Relaxed point defects in BaRh3Pb2 (P6/mmm)

Each is one defect in a periodic cell, named by the atoms that it adds and removes. Nearby atoms may have rearranged, and its site needn't be the most stable one. Unless it was free, the lattice is the bulk crystal's, which may come from another functional.

One Rh vacancy (Ba9Pb18Rh26), relaxed in r2SCAN:
53
Lattice="0 10.5946 0 9.1752 -5.2973 0 0 0 -12.3559" pbc="T T T"
Pb 3.058 -1.745 -12.29
Pb 3.058 1.745 -12.29
Rh 7.646 -2.649 -10.297
Rh 9.081 0 -10.297
Rh 7.646 2.649 -10.297
Rh 1.586 2.81 -10.297
Rh 4.531 2.81 -10.297
Rh 6.211 5.297 -10.297
Rh 1.586 7.785 -10.297
Rh 4.531 7.785 -10.297
Pb 3.058 -1.745 -8.303
Pb 3.058 1.745 -8.303
Pb 6.119 -3.528 -8.227
Pb 9.173 -1.769 -8.227
Ba 6.153 0 -8.151
Pb 9.173 1.769 -8.227
Pb 6.119 3.528 -8.227
Ba 3.058 5.297 -8.215
Ba 9.139 5.297 -8.151
Rh 3.058 0 -6.265
Rh 4.574 -2.629 -6.189
Rh 7.646 -2.649 -6.164
Rh 1.543 2.629 -6.189
Rh 4.574 2.629 -6.189
Rh 7.646 2.649 -6.164
Rh 0.003 5.297 -6.17
Rh 6.114 5.297 -6.17
Rh 1.543 7.966 -6.189
Pb 3.058 -1.715 -4.119
Ba 6.139 0 -4.119
Pb 3.058 1.715 -4.119
Pb 0.026 3.522 -4.119
Pb 6.091 3.522 -4.119
Ba 3.058 5.297 -4.119
Ba 9.153 5.297 -4.119
Pb 0.026 7.073 -4.119
Pb 6.091 7.073 -4.119
Rh 7.646 -2.649 -2.073
Rh 7.646 2.649 -2.073
Rh 0.003 5.297 -2.067
Rh 6.114 5.297 -2.067
Rh 4.574 -2.629 -2.048
Rh 3.058 0 -1.972
Rh 1.543 2.629 -2.048
Rh 4.574 2.629 -2.048
Rh 1.543 7.966 -2.048
Ba 6.153 0 -0.086
Ba 9.139 5.297 -0.086
Pb 6.119 -3.528 -0.01
Pb 9.173 -1.769 -0.01
Pb 9.173 1.769 -0.01
Pb 6.119 3.528 -0.01
Ba 3.058 5.297 -0.022
